Relaxed point defects in Ba2TiSi2O8 (P4bm)

Each is one defect in a periodic cell, named by the atoms that it adds and removes. Nearby atoms may have rearranged, and its site needn't be the most stable one. Unless it was free, the lattice is the bulk crystal's, which may come from another functional.

Ti in place of one Ba atom (Ba7O32Si8Ti5, charge +1, atomic moments summing to 0.9 μB), loosely relaxed in r2SCAN:
52
Lattice="0 8.5517 -5.2144 8.5517 0 -5.2144 -8.5517 0 -5.2144" pbc="T T T"
O -0.656 6.828 -13.788
O 1.728 7.874 -13.78
Si 3 7.377 -12.922
O -5.377 7.457 -11.592
O 1.104 3.126 -11.515
O -1.099 5.422 -11.488
O 2.58 7.047 -11.357
Ba 5.999 7.117 -10.49
Ba -1.34 2.892 -10.408
Ba -2.813 7.07 -10.427
Ti 1.515 6.381 -9.895
O -0.346 6.777 -8.891
O 0.4 4.475 -8.672
O 3.187 5.957 -8.673
O 1.828 8.009 -8.736
O -1.763 0.682 -8.58
O 0.585 1.835 -8.587
O -3.683 2.46 -8.59
O -6.049 3.71 -8.55
O -2.292 4.889 -8.646
O 4.364 8.407 -8.566
O 2.714 3.294 -8.469
O 5.967 5.12 -8.543
O 5.196 2.515 -8.377
O -4.781 6.133 -8.404
Si -0.858 5.418 -8.076
Ti -0.029 0.053 -7.973
Ti 4.308 4.241 -7.993
Ti -4.15 4.275 -8.006
Si 3.178 7.446 -7.956
O 4.017 0.124 -7.898
Si -3.192 1.054 -7.921
Si 1.195 3.189 -7.929
Si 7.44 5.441 -7.858
Si 5.365 1.07 -7.659
O -0.85 5.511 -6.492
O -0.069 0.12 -6.266
O -3.252 1.035 -6.328
O 1.052 3.268 -6.344
O -3.948 4.194 -6.333
O 4.23 4.366 -6.292
O 5.487 1.119 -6.074
Ba -1.504 2.835 -5.278
Ba -5.806 1.422 -5.203
Ba 2.86 1.673 -5.214
Ba 1.525 5.724 -5.168
O 0.588 1.844 -3.407
O -0.072 4.294 -3.257
O -1.936 0.35 -3.224
Ti -0.032 0.098 -2.898
Si 1.085 3.246 -2.662
O 0.063 0.002 -1.21

Si in place of one O atom (Ba8O31Si9Ti4, charge +2), loosely relaxed in r2SCAN:
52
Lattice="0 8.5517 -5.2144 8.5517 0 -5.2144 -8.5517 0 -5.2144" pbc="T T T"
Si -0.949 5.676 -13.119
O 2.167 7.771 -11.891
O -0.267 6.4 -11.797
Si 0.365 8.077 -11.826
O 0.932 3.324 -11.388
O -5.11 7.42 -11.437
Ba 5.625 6.927 -10.668
Ba -1.749 2.992 -10.55
Ba -2.746 7.108 -10.319
Ba 1.73 5.554 -10.187
O -6.804 7.804 -9.268
Ti -0.039 0.069 -9.128
O 7.646 6.765 -9.087
O -1.739 0.873 -8.826
O 0.861 1.702 -8.843
O -2.529 4.93 -8.593
O -3.727 2.522 -8.471
O 2.586 3.609 -8.478
O -0.023 4.118 -8.536
O 3.754 6.007 -8.498
O 4.398 8.495 -8.529
O 5.157 2.606 -8.351
O -6.136 3.663 -8.433
O -0.54 6.654 -8.424
O -4.933 6.163 -8.315
O 1.86 7.904 -8.339
Si -5.665 7.591 -8.157
Si -3.1 1.101 -7.966
Si 1.132 3.043 -7.972
Ti -4.34 4.317 -7.946
Si -1.086 5.219 -7.867
Ti 0.002 8.462 -7.869
Si 5.303 1.074 -7.778
Si -7.572 3.256 -7.762
Si 3.338 7.442 -7.801
Ti 4.319 4.267 -7.732
O 6.151 5.117 -7.47
O -2.982 1 -6.378
O 1.03 2.935 -6.39
O -1.13 5.098 -6.283
O 5.193 0.964 -6.192
O -4.336 4.318 -6.229
O 3.997 4.106 -6.059
O -0.094 8.336 -6.13
Ba -5.554 1.631 -5.392
Ba 1.51 5.563 -5.415
Ba -1.323 2.604 -5.15
Ba 2.784 1.554 -5.011
O -4.504 0.189 -3.23
O -1.869 0.452 -3.178
O -0.069 4.374 -3.21
O 0.537 1.787 -3.122

Si in place of one O atom (Ba8O31Si9Ti4, charge +4), loosely relaxed in r2SCAN:
52
Lattice="0 8.5517 -5.2144 8.5517 0 -5.2144 -8.5517 0 -5.2144" pbc="T T T"
Ti 0.008 8.486 -14.404
O 1.817 8.083 -13.967
O -0.489 6.707 -13.895
Si 3.12 7.588 -13.092
O -0.838 5.432 -11.509
O 2.976 7.779 -11.508
O -5.226 7.556 -11.336
Ba -1.582 3.017 -10.49
Ba 5.57 6.982 -10.43
Ba 1.456 6.021 -10.263
Ba -2.742 7.066 -10.343
O 0.601 1.843 -9.212
O -1.691 0.599 -8.717
O -6.12 3.43 -8.469
O -3.5 2.546 -8.422
O -0.059 4.257 -8.432
O 3.453 6.066 -8.363
O -4.155 8.527 -8.431
O 4.96 2.539 -8.285
O -2.567 5.08 -8.309
O 5.989 5.076 -8.344
O -5.118 6.042 -8.327
O -0.56 6.845 -8.317
O 2.457 3.49 -8.204
O 1.761 8.122 -8.231
Si 0.935 2.987 -8.118
Si -3.023 1.068 -7.88
Ti -4.336 4.309 -7.881
Si 7.535 5.381 -7.88
Ti 4.223 4.331 -7.787
Si -1.068 5.405 -7.729
Si 3.219 7.552 -7.708
O 0.599 2.397 -6.615
O -2.868 1.004 -6.294
O 5.565 0.951 -6.199
O -4.395 4.239 -6.162
O 4.268 4.326 -6.07
O -0.963 5.324 -6.145
Si 0.261 1.016 -5.755
O -0.068 8.21 -5.809
Ba -5.554 1.558 -5.301
Ba 3.338 1.745 -5.257
Ba -2.019 3.189 -5.151
Ba 1.623 5.676 -5.217
O 0.614 1.743 -4.304
O -0.127 4.086 -3.283
O 4.341 0.013 -3.198
O -1.595 0.742 -3.215
Si 0.934 2.855 -3.069
Si -3.065 1.064 -2.573
Ti 0.028 0.06 -2.401
O 0.633 1.94 -1.776

Si in place of one O atom (Ba8O31Si9Ti4, charge +6), loosely relaxed in r2SCAN:
52
Lattice="0 8.5517 -5.2144 8.5517 0 -5.2144 -8.5517 0 -5.2144" pbc="T T T"
Ti -0.316 8.32 -14.515
O 1.692 8.513 -13.979
Si 3.071 7.71 -13.249
O -0.266 8.345 -12.294
O 2.464 8.241 -11.744
O -0.916 5.619 -11.598
O -5.127 7.506 -11.386
O 0.902 3.165 -11.243
Ba -1.86 3.174 -10.68
Ba 5.477 6.759 -10.572
Ba 1.486 5.783 -10.448
Ba -2.514 7.298 -10.449
O -1.659 0.934 -8.997
O 7.795 6.628 -9.033
O 2.48 3.643 -8.78
O -3.513 2.644 -8.464
O -0.196 4.045 -8.515
O 3.605 6.055 -8.498
O -4.217 8.527 -8.543
O 4.981 2.466 -8.434
O 6.062 4.864 -8.414
O -0.356 6.713 -8.416
O 4.504 8.543 -8.445
O -2.592 5.26 -8.327
O 1.907 8.082 -8.316
Si 1.113 3.246 -8.186
O -5.987 3.532 -8.133
O -5.366 6.143 -8.102
Si -2.96 1.175 -7.973
Ti 4.289 4.27 -7.988
Si 7.523 5.39 -7.941
Ti -4.256 4.345 -7.781
Si -1.06 5.383 -7.78
Si 3.347 7.507 -7.768
Ti 0.103 8.527 -7.772
Si -7.507 3.172 -7.623
Si 1.138 0.414 -7.183
O 1.114 2.072 -7.086
O -2.79 1.131 -6.403
O 4.013 4.154 -6.293
O 5.22 0.916 -6.192
O -0.819 5.166 -6.228
O -4.146 4.29 -6.076
O 0.029 8.403 -5.918
Ba -5.318 1.673 -5.504
Ba 1.753 5.642 -5.29
Ba -1.475 2.844 -4.996
Ba 3.064 1.731 -4.816
O 0.125 4.312 -3.206
O -1.691 0.53 -3.093
O 0.609 1.762 -3.122
Si -3.154 1.028 -2.55

Si in place of one O atom (Ba8O31Si9Ti4, charge -2), relaxed in r2SCAN:
52
Lattice="0 8.5517 -5.2144 8.5517 0 -5.2144 -8.5517 0 -5.2144" pbc="T T T"
O -0.504 6.608 -13.83
O 1.944 8.055 -13.829
O -1.082 5.159 -11.572
O 3.389 7.469 -11.57
O 1.169 3.275 -11.501
O -5.272 7.389 -11.488
Si 0.004 8.547 -11.021
Ba 1.612 5.754 -10.536
Ba -2.79 6.941 -10.537
Ba -1.41 2.725 -10.426
Ba 5.815 7.127 -10.413
O -1.947 0.501 -8.615
O 0.494 1.95 -8.612
O -3.674 2.485 -8.63
O 4.793 2.478 -8.618
O 2.481 3.68 -8.636
O -6.068 3.754 -8.639
O -2.482 4.804 -8.63
O 6.068 4.872 -8.632
O -4.882 6.069 -8.633
O 3.755 6.071 -8.623
O 0.058 4.548 -8.529
O -4.009 8.49 -8.53
O -1.137 6.97 -8.294
O 1.588 7.417 -8.306
Ti -0.002 -0.001 -8.057
Ti -4.276 4.278 -8.075
Ti 4.275 4.274 -8.07
Si -3.322 1.051 -7.943
Si 1.049 3.326 -7.945
Si 7.501 5.229 -7.946
Si -1.187 5.42 -7.858
Si 3.133 7.367 -7.859
Si -5.231 7.502 -7.944
O -3.389 1.085 -6.354
O 1.084 3.393 -6.356
O -4.28 4.284 -6.368
O 4.272 4.272 -6.363
O 5.281 1.153 -6.274
O -1.166 5.27 -6.273
Ba 2.796 1.613 -5.329
Ba -1.601 2.788 -5.317
Ba -5.828 1.415 -5.204
Ba 1.417 5.823 -5.203
O 4.007 0.061 -3.314
O -0.056 4.015 -3.321
O -1.589 1.132 -3.1
O 1.129 1.593 -3.115
Ti 0.002 0.003 -2.781
Si 1.188 3.134 -2.658
Si -3.132 1.181 -2.646
O 0.024 0.033 -1.027

Si in place of one O atom (Ba8O31Si9Ti4, charge +3, atomic moments summing to 0.6 μB), loosely relaxed in r2SCAN:
52
Lattice="0 8.5517 -5.2144 8.5517 0 -5.2144 -8.5517 0 -5.2144" pbc="T T T"
Si -0.941 5.684 -13.131
O 2.148 7.775 -11.872
Si 0.411 8.031 -11.885
O -0.22 6.422 -11.816
O 0.922 3.29 -11.405
O -5.181 7.455 -11.433
Ba -1.744 2.997 -10.552
Ba 5.59 6.908 -10.645
Ba -2.824 7.077 -10.32
Ba 1.773 5.473 -10.202
Ti -0.06 0.072 -9.254
O -6.846 7.778 -9.213
O 7.672 6.795 -9.085
O -1.742 0.828 -8.864
O 0.813 1.697 -8.887
O -2.516 4.94 -8.573
O 2.589 3.561 -8.453
O -0.004 4.139 -8.525
O 3.711 6 -8.462
O 4.381 8.489 -8.523
O -3.691 2.512 -8.449
O -6.12 3.657 -8.423
O -0.534 6.693 -8.41
O 1.828 7.931 -8.367
O 5.171 2.613 -8.323
O -4.927 6.165 -8.278
Si -5.659 7.589 -8.142
Si -3.087 1.071 -7.966
Si 1.115 3.017 -7.974
Ti -4.315 4.302 -7.929
Si -1.069 5.244 -7.859
Ti -0.009 8.489 -7.86
Si 5.309 1.07 -7.773
Si -7.571 3.247 -7.78
Si 3.296 7.455 -7.801
Ti 4.314 4.264 -7.72
O 6.156 5.155 -7.479
O -2.933 0.952 -6.385
O 0.996 2.866 -6.397
O -1.103 5.144 -6.273
O 5.21 0.941 -6.189
O -4.308 4.296 -6.21
O -0.084 8.486 -6.084
O 4.016 4.123 -6.04
Ba -5.537 1.63 -5.407
Ba 1.537 5.513 -5.405
Ba -1.382 2.671 -5.158
Ba 2.837 1.597 -5.011
O -4.522 0.201 -3.221
O -1.868 0.447 -3.193
O 0.519 1.792 -3.173
O -0.057 4.39 -3.214

Si in place of one O atom (Ba8O31Si9Ti4, charge +5, atomic moments summing to 0.5 μB), loosely relaxed in r2SCAN:
52
Lattice="0 8.5517 -5.2144 8.5517 0 -5.2144 -8.5517 0 -5.2144" pbc="T T T"
Ti -0.301 8.403 -14.47
O 1.744 8.468 -13.949
Si 3.079 7.673 -13.225
O -0.25 8.458 -12.333
O 2.474 8.18 -11.709
O -0.925 5.636 -11.636
O -5.145 7.485 -11.368
O 0.941 3.252 -11.306
Ba -1.798 3.173 -10.64
Ba 5.497 6.785 -10.553
Ba 1.48 5.754 -10.358
Ba -2.534 7.278 -10.426
O -1.769 0.86 -9.021
O 7.825 6.683 -9.023
O 2.47 3.635 -8.729
O 4.983 2.457 -8.481
O 6.052 4.883 -8.469
O 3.602 6.063 -8.491
O -4.194 8.492 -8.494
O -3.52 2.64 -8.441
Si 1.058 2.981 -8.372
O -0.155 4.058 -8.426
O -0.386 6.719 -8.371
O -2.577 5.223 -8.347
O 1.874 8.057 -8.289
O -5.988 3.562 -8.232
O -5.333 6.113 -8.123
Si -3.006 1.16 -7.956
Ti 4.25 4.246 -8.01
Si 7.509 5.411 -7.983
Ti -4.256 4.357 -7.794
Si -1.047 5.35 -7.758
Ti 0.092 8.541 -7.752
Si -7.495 3.211 -7.682
Si 3.319 7.499 -7.749
Si 1.197 0.459 -7.16
O 1.268 2.089 -6.936
O -2.83 1.101 -6.388
O 4.079 4.152 -6.299
O 5.262 0.971 -6.204
O -0.91 5.212 -6.181
O -4.177 4.3 -6.087
O 0.034 8.48 -5.906
Ba -5.372 1.676 -5.468
Ba 1.713 5.593 -5.345
Ba -1.467 2.828 -5.041
Ba 3.097 1.746 -4.859
O 0.105 4.325 -3.262
O 4.437 0.005 -3.213
O -1.684 0.548 -3.127
O 0.619 1.774 -3.122
Si -3.141 1.041 -2.566

Si in place of one O atom (Ba8O31Si9Ti4, charge -1, atomic moments summing to 0.4 μB), loosely relaxed in r2SCAN:
52
Lattice="0 8.5517 -5.2144 8.5517 0 -5.2144 -8.5517 0 -5.2144" pbc="T T T"
O 1.942 8.056 -13.877
O -0.494 6.643 -13.834
O 3.341 7.497 -11.574
O 1.15 3.248 -11.498
O -1.024 5.263 -11.545
O -5.29 7.393 -11.489
Si 0.001 8.545 -11.118
Ba 1.662 5.707 -10.504
Ba -2.847 6.932 -10.503
Ba -1.442 2.763 -10.435
Ba 5.779 7.111 -10.434
O -1.943 0.499 -8.662
O 0.489 1.913 -8.618
O -3.668 2.484 -8.619
O 4.818 2.494 -8.607
O 2.48 3.645 -8.585
O -6.069 3.743 -8.624
O -2.481 4.814 -8.617
O 6.07 4.908 -8.579
O -4.886 6.07 -8.62
O 3.731 6.056 -8.613
O 0.059 4.509 -8.511
O -4.028 8.504 -8.527
O -1.084 6.959 -8.345
O 1.591 7.459 -8.337
Ti -0.001 0.001 -8.212
Ti -4.276 4.278 -8.069
Ti 4.275 4.275 -8.041
Si -3.303 1.044 -7.95
Si 1.038 3.285 -7.923
Si 7.514 5.269 -7.924
Si -1.172 5.422 -7.86
Si 3.128 7.371 -7.86
Si -5.25 7.51 -7.95
O -3.342 1.057 -6.359
O -4.277 4.284 -6.357
O 5.297 1.151 -6.273
O 1.028 3.289 -6.331
O 4.271 4.274 -6.331
O -1.147 5.297 -6.272
Ba 2.853 1.624 -5.292
Ba -1.656 2.837 -5.288
Ba -5.79 1.433 -5.225
Ba 1.451 5.783 -5.216
O 4.027 0.048 -3.312
O -0.057 4.05 -3.302
O 1.075 1.601 -3.161
O -1.592 1.093 -3.128
Ti 0.002 0.003 -2.733
Si 1.172 3.131 -2.658
Si -3.127 1.178 -2.645
O 0.017 0.026 -1
